Relaxed structures: P6/mmm NbB2(10-11) on F-43m InSb(110)

9 cells of NbB2(10-11) on 4 of InSb(110), with [1-210] along [1-10]; the film is strained by +1.9% and −0.7% in the plane and +0.1% along its normal. The learned potential PET-MAD placed the film on the substrate, for up to three pairs of terminations. DFT then relaxed up to 6 Å on each side of the interface, with the rest of the substrate held and the rest of the film rigid, and the same atoms of each slab alone.

The interface (108 B, 40 In, 54 Nb and 40 Sb atoms), relaxed in r2SCAN+rVV10:
242
Lattice="-9.2313 0 0 -4.6157 -13.055 0 0 0 48" pbc="T T F"
Sb -9.231 -7.957 6.871
Sb -4.616 -7.957 6.871
Sb -9.231 -1.43 6.871
Sb -4.616 -1.43 6.871
In -11.542 -9.321 7.688
In -6.926 -9.321 7.688
In -6.926 -2.793 7.688
In -2.311 -2.793 7.688
In -9.225 -6.583 9.372
In -4.609 -6.583 9.372
In -9.225 -0.055 9.372
In -4.609 -0.055 9.372
Sb -11.533 -11.472 9.466
Sb -6.917 -11.472 9.466
Sb -6.917 -4.945 9.466
Sb -2.302 -4.945 9.466
In -11.539 -9.791 11.741
In -6.923 -9.791 11.741
Sb -9.231 -8.159 11.741
Sb -4.616 -8.159 11.741
In -6.923 -3.264 11.741
In -2.308 -3.264 11.741
Sb -9.231 -1.632 11.741
Sb -4.616 -1.632 11.741
Sb -11.539 -11.423 14.048
Sb -6.923 -11.423 14.048
In -9.231 -6.528 14.048
In -4.616 -6.528 14.048
Sb -6.923 -4.896 14.048
Sb -2.308 -4.896 14.048
In -4.616 0 14.048
In 0 0 14.048
In -11.539 -9.791 16.356
In -6.923 -9.791 16.356
Sb -9.231 -8.159 16.356
Sb -4.616 -8.159 16.356
In -6.923 -3.264 16.356
In -2.308 -3.264 16.356
Sb -9.231 -1.632 16.356
Sb -4.616 -1.632 16.356
Sb -11.539 -11.423 18.664
Sb -6.923 -11.423 18.664
In -9.231 -6.528 18.664
In -4.616 -6.528 18.664
Sb -6.923 -4.896 18.664
Sb -2.308 -4.896 18.664
In -4.616 0 18.664
In 0 0 18.664
In -11.539 -9.791 20.972
In -6.923 -9.791 20.972
Sb -9.231 -8.159 20.972
Sb -4.616 -8.159 20.972
In -6.923 -3.264 20.972
In -2.308 -3.264 20.972
Sb -9.231 -1.632 20.972
Sb -4.616 -1.632 20.972
Sb -11.539 -11.423 23.28
Sb -6.923 -11.423 23.28
In -9.231 -6.528 23.28
In -4.616 -6.528 23.28
Sb -6.923 -4.896 23.28
Sb -2.308 -4.896 23.28
In -4.616 0 23.28
In 0 0 23.28
Sb -4.55 -1.815 25.356
In -6.987 -3.165 25.471
In -6.981 -9.852 25.633
Sb -4.674 -8.246 25.582
In -2.172 -3.282 25.57
In -11.552 -9.818 25.657
Sb -9.239 -8.146 25.654
Sb -9.219 -1.475 25.682
In -9.29 -6.305 27.83
Sb -2.551 -4.895 27.785
Sb -6.949 -4.577 27.83
Sb -10.853 -11.577 27.927
In -4.864 -6.634 27.876
In -4.437 -0.85 27.909
In -13.568 -12.917 28.029
Sb -7.12 -11.673 27.985
B -10.479 -10.569 30.002
B -7.381 -10.569 30.021
B -4.308 -1.905 30.038
B -1.228 -1.967 30.139
B -4.309 -10.6 30.175
B -8.926 -6.308 30.169
B -5.83 -6.306 30.174
B -2.767 -6.308 30.184
B -7.377 -1.938 30.17
Nb -12.018 -12.512 30.51
Nb -8.912 -12.523 30.542
Nb -5.827 -12.515 30.518
Nb -10.474 -8.15 30.545
Nb -4.313 -8.148 30.528
Nb -2.744 -3.853 30.48
Nb -8.895 -3.809 30.495
Nb -5.884 -3.831 30.486
B -12.015 -10.005 30.602
B -8.932 -10.026 30.59
B -5.835 -10.013 30.602
Nb -7.383 -8.166 30.554
B -8.923 -1.369 30.573
B -5.86 -1.352 30.646
B -2.75 -1.37 30.631
B -10.46 -5.702 30.713
B -7.379 -5.723 30.712
B -4.302 -5.687 30.703
B -8.922 -8.912 32.149
B -2.768 -0.197 32.15
B -11.993 -8.91 32.17
B -5.852 -8.903 32.166
B -7.38 -4.55 32.163
B -10.455 -4.545 32.163
B -4.305 -4.53 32.158
B -8.921 -0.203 32.153
B -5.846 -0.191 32.155
Nb -10.457 -10.78 32.496
Nb -7.385 -10.781 32.502
Nb -4.306 -10.794 32.543
Nb -8.924 -6.451 32.548
Nb -7.382 -2.081 32.535
Nb -4.306 -2.073 32.477
Nb -1.224 -2.092 32.528
Nb -5.845 -6.437 32.56
Nb -2.762 -6.436 32.569
B -4.306 -8.317 32.846
B -8.918 -3.972 32.847
B -12.001 -12.679 32.858
B -8.921 -12.682 32.861
B -5.843 -12.681 32.855
B -10.461 -8.333 32.862
B -7.385 -8.336 32.866
B -5.844 -3.97 32.855
B -2.768 -3.971 32.857
B -11.992 -11.522 34.249
B -8.921 -11.512 34.239
B -5.85 -11.521 34.247
B -5.837 -2.81 34.247
B -2.77 -2.81 34.247
B -10.457 -7.173 34.263
B -7.381 -7.171 34.261
B -4.305 -7.176 34.267
B -8.921 -2.82 34.255
Nb -11.994 -9.061 34.617
Nb -8.916 -9.059 34.607
Nb -5.84 -9.058 34.614
Nb -10.454 -4.697 34.608
Nb -7.383 -4.696 34.604
Nb -4.304 -4.702 34.621
Nb -8.919 -0.358 34.614
Nb -5.835 -0.361 34.612
Nb -2.768 -0.363 34.605
B -10.457 -10.949 34.942
B -7.38 -10.949 34.942
B -4.303 -10.949 34.942
B -8.918 -6.598 34.942
B -5.841 -6.598 34.942
B -2.764 -6.598 34.942
B -7.38 -2.246 34.942
B -4.303 -2.246 34.942
B -1.225 -2.246 34.942
B -10.457 -9.803 36.335
B -7.38 -9.803 36.335
B -4.303 -9.803 36.335
B -8.918 -5.451 36.335
B -5.841 -5.451 36.335
B -2.764 -5.451 36.335
B -7.38 -1.1 36.335
B -4.303 -1.1 36.335
B -1.225 -1.1 36.335
Nb -11.995 -11.716 36.683
Nb -8.918 -11.716 36.683
Nb -5.84 -11.716 36.683
Nb -10.456 -7.364 36.683
Nb -7.379 -7.364 36.683
Nb -4.302 -7.364 36.683
Nb -8.918 -3.012 36.683
Nb -5.84 -3.012 36.683
Nb -2.763 -3.012 36.683
B -11.995 -9.257 37.031
B -8.918 -9.257 37.031
B -5.841 -9.257 37.031
B -10.457 -4.905 37.031
B -7.38 -4.905 37.031
B -4.303 -4.905 37.031
B -8.918 -0.553 37.031
B -5.841 -0.553 37.031
B -2.764 -0.553 37.031
B -13.534 -12.463 38.429
B -10.457 -12.463 38.429
B -7.38 -12.463 38.429
B -11.995 -8.112 38.429
B -8.918 -8.112 38.429
B -5.841 -8.112 38.429
B -10.457 -3.76 38.429
B -7.38 -3.76 38.429
B -4.303 -3.76 38.429
Nb -10.455 -10.015 38.758
Nb -7.378 -10.015 38.758
Nb -4.301 -10.015 38.758
Nb -8.917 -5.663 38.758
Nb -5.84 -5.663 38.758
Nb -2.763 -5.663 38.758
Nb -7.378 -1.311 38.758
Nb -4.301 -1.311 38.758
Nb -1.224 -1.311 38.758
B -11.995 -11.884 39.122
B -8.918 -11.884 39.122
B -5.84 -11.884 39.122
B -10.456 -7.532 39.122
B -7.379 -7.532 39.122
B -4.302 -7.532 39.122
B -8.918 -3.181 39.122
B -5.84 -3.181 39.122
B -2.763 -3.181 39.122
B -11.994 -10.77 40.725
B -8.917 -10.77 40.725
B -5.839 -10.77 40.725
B -10.455 -6.418 40.725
B -7.378 -6.418 40.725
B -4.301 -6.418 40.725
B -8.917 -2.066 40.725
B -5.84 -2.066 40.725
B -2.762 -2.066 40.725
Nb -13.532 -12.665 40.76
Nb -10.455 -12.665 40.76
Nb -7.378 -12.665 40.76
Nb -11.993 -8.313 40.76
Nb -8.916 -8.313 40.76
Nb -5.839 -8.313 40.76
Nb -10.455 -3.962 40.76
Nb -7.378 -3.962 40.76
Nb -4.301 -3.962 40.76
B -10.456 -10.131 41.14
B -7.379 -10.131 41.14
B -4.302 -10.131 41.14
B -8.917 -5.779 41.14
B -5.84 -5.779 41.14
B -2.763 -5.779 41.14
B -7.379 -1.427 41.14
B -4.302 -1.427 41.14
B -1.225 -1.427 41.14

The strained slab of P6/mmm NbB2(10-11) alone (108 B and 54 Nb atoms), relaxed in r2SCAN+rVV10:
162
Lattice="-9.2313 0 0 -4.6157 -13.055 0 0 0 25.6" pbc="T T F"
B -10.463 -10.718 7.302
B -7.386 -10.718 7.302
B -4.308 -10.718 7.302
B -8.924 -6.367 7.302
B -5.847 -6.367 7.302
B -2.77 -6.367 7.302
B -7.386 -2.015 7.302
B -4.309 -2.015 7.302
B -1.231 -2.015 7.302
Nb -12.004 -12.569 7.699
Nb -8.927 -12.569 7.699
Nb -5.85 -12.569 7.699
B -12.001 -10.101 7.666
B -8.925 -10.101 7.666
B -5.847 -10.101 7.666
Nb -10.465 -8.217 7.699
Nb -7.388 -8.217 7.699
Nb -4.311 -8.217 7.699
B -10.463 -5.75 7.666
B -7.386 -5.75 7.667
B -4.309 -5.75 7.666
Nb -8.927 -3.865 7.699
Nb -5.85 -3.865 7.699
Nb -2.772 -3.866 7.699
B -8.924 -1.398 7.666
B -5.847 -1.398 7.666
B -2.77 -1.398 7.666
B -12.003 -8.964 9.328
B -8.925 -8.964 9.328
B -5.848 -8.964 9.328
B -10.464 -4.612 9.328
B -7.387 -4.612 9.328
B -4.31 -4.612 9.328
B -8.925 -0.26 9.328
B -5.848 -0.26 9.328
B -2.771 -0.26 9.328
Nb -10.463 -10.841 9.697
Nb -7.386 -10.841 9.697
Nb -4.309 -10.841 9.697
Nb -8.925 -6.489 9.697
Nb -5.847 -6.489 9.697
Nb -2.77 -6.489 9.697
Nb -7.386 -2.137 9.697
Nb -4.309 -2.137 9.697
Nb -1.232 -2.137 9.697
B -12.002 -12.728 10.014
B -8.925 -12.728 10.014
B -5.848 -12.728 10.014
B -10.464 -8.377 10.014
B -7.387 -8.377 10.014
B -4.309 -8.377 10.014
B -8.925 -4.025 10.014
B -5.848 -4.025 10.014
B -2.771 -4.025 10.014
B -12.001 -11.565 11.408
B -8.924 -11.565 11.408
B -5.847 -11.565 11.408
B -10.462 -7.214 11.408
B -7.385 -7.214 11.408
B -4.308 -7.214 11.408
B -8.924 -2.862 11.408
B -5.847 -2.862 11.408
B -2.77 -2.862 11.408
Nb -11.999 -9.098 11.773
Nb -8.921 -9.098 11.773
Nb -5.844 -9.098 11.773
Nb -10.46 -4.746 11.773
Nb -7.383 -4.746 11.773
Nb -4.306 -4.746 11.773
Nb -8.922 -0.395 11.773
Nb -5.844 -0.395 11.773
Nb -2.767 -0.395 11.773
B -10.459 -10.997 12.103
B -7.382 -10.997 12.103
B -4.305 -10.997 12.103
B -8.921 -6.645 12.103
B -5.844 -6.645 12.103
B -2.767 -6.645 12.103
B -7.382 -2.293 12.103
B -4.305 -2.293 12.103
B -1.228 -2.293 12.103
B -10.46 -9.85 13.496
B -7.382 -9.85 13.496
B -4.305 -9.85 13.496
B -8.921 -5.499 13.496
B -5.844 -5.499 13.496
B -2.767 -5.499 13.496
B -7.382 -1.147 13.496
B -4.305 -1.147 13.496
B -1.228 -1.147 13.496
Nb -11.997 -11.763 13.844
Nb -8.92 -11.763 13.844
Nb -5.843 -11.763 13.844
Nb -10.459 -7.411 13.844
Nb -7.382 -7.411 13.844
Nb -4.305 -7.411 13.844
Nb -8.92 -3.06 13.844
Nb -5.843 -3.06 13.844
Nb -2.766 -3.06 13.844
B -11.998 -9.304 14.192
B -8.921 -9.304 14.192
B -5.844 -9.304 14.192
B -10.46 -4.952 14.192
B -7.382 -4.952 14.192
B -4.305 -4.952 14.192
B -8.921 -0.601 14.192
B -5.844 -0.601 14.192
B -2.767 -0.601 14.192
B -13.537 -12.511 15.591
B -10.46 -12.511 15.591
B -7.382 -12.511 15.591
B -11.998 -8.159 15.591
B -8.921 -8.159 15.591
B -5.844 -8.159 15.591
B -10.459 -3.807 15.591
B -7.382 -3.807 15.591
B -4.305 -3.807 15.591
Nb -10.458 -10.062 15.92
Nb -7.381 -10.062 15.92
Nb -4.304 -10.062 15.92
Nb -8.92 -5.71 15.92
Nb -5.842 -5.71 15.92
Nb -2.765 -5.71 15.92
Nb -7.381 -1.359 15.92
Nb -4.304 -1.359 15.92
Nb -1.227 -1.359 15.92
B -11.997 -11.931 16.284
B -8.92 -11.931 16.284
B -5.843 -11.931 16.284
B -10.459 -7.58 16.284
B -7.382 -7.58 16.284
B -4.305 -7.58 16.284
B -8.92 -3.228 16.284
B -5.843 -3.228 16.284
B -2.766 -3.228 16.284
Nb -13.535 -12.713 17.922
Nb -10.457 -12.713 17.922
Nb -7.38 -12.713 17.922
B -11.996 -10.817 17.887
B -8.919 -10.817 17.887
B -5.842 -10.817 17.887
Nb -11.996 -8.361 17.922
Nb -8.919 -8.361 17.922
Nb -5.842 -8.361 17.922
B -10.458 -6.465 17.887
B -7.381 -6.465 17.887
B -4.304 -6.465 17.887
Nb -10.457 -4.009 17.922
Nb -7.38 -4.009 17.922
Nb -4.303 -4.009 17.922
B -8.919 -2.114 17.887
B -5.842 -2.114 17.887
B -2.765 -2.114 17.887
B -10.459 -10.178 18.302
B -7.381 -10.178 18.302
B -4.304 -10.178 18.302
B -8.92 -5.826 18.302
B -5.843 -5.826 18.302
B -2.766 -5.826 18.302
B -7.381 -1.475 18.302
B -4.304 -1.475 18.302
B -1.227 -1.475 18.302
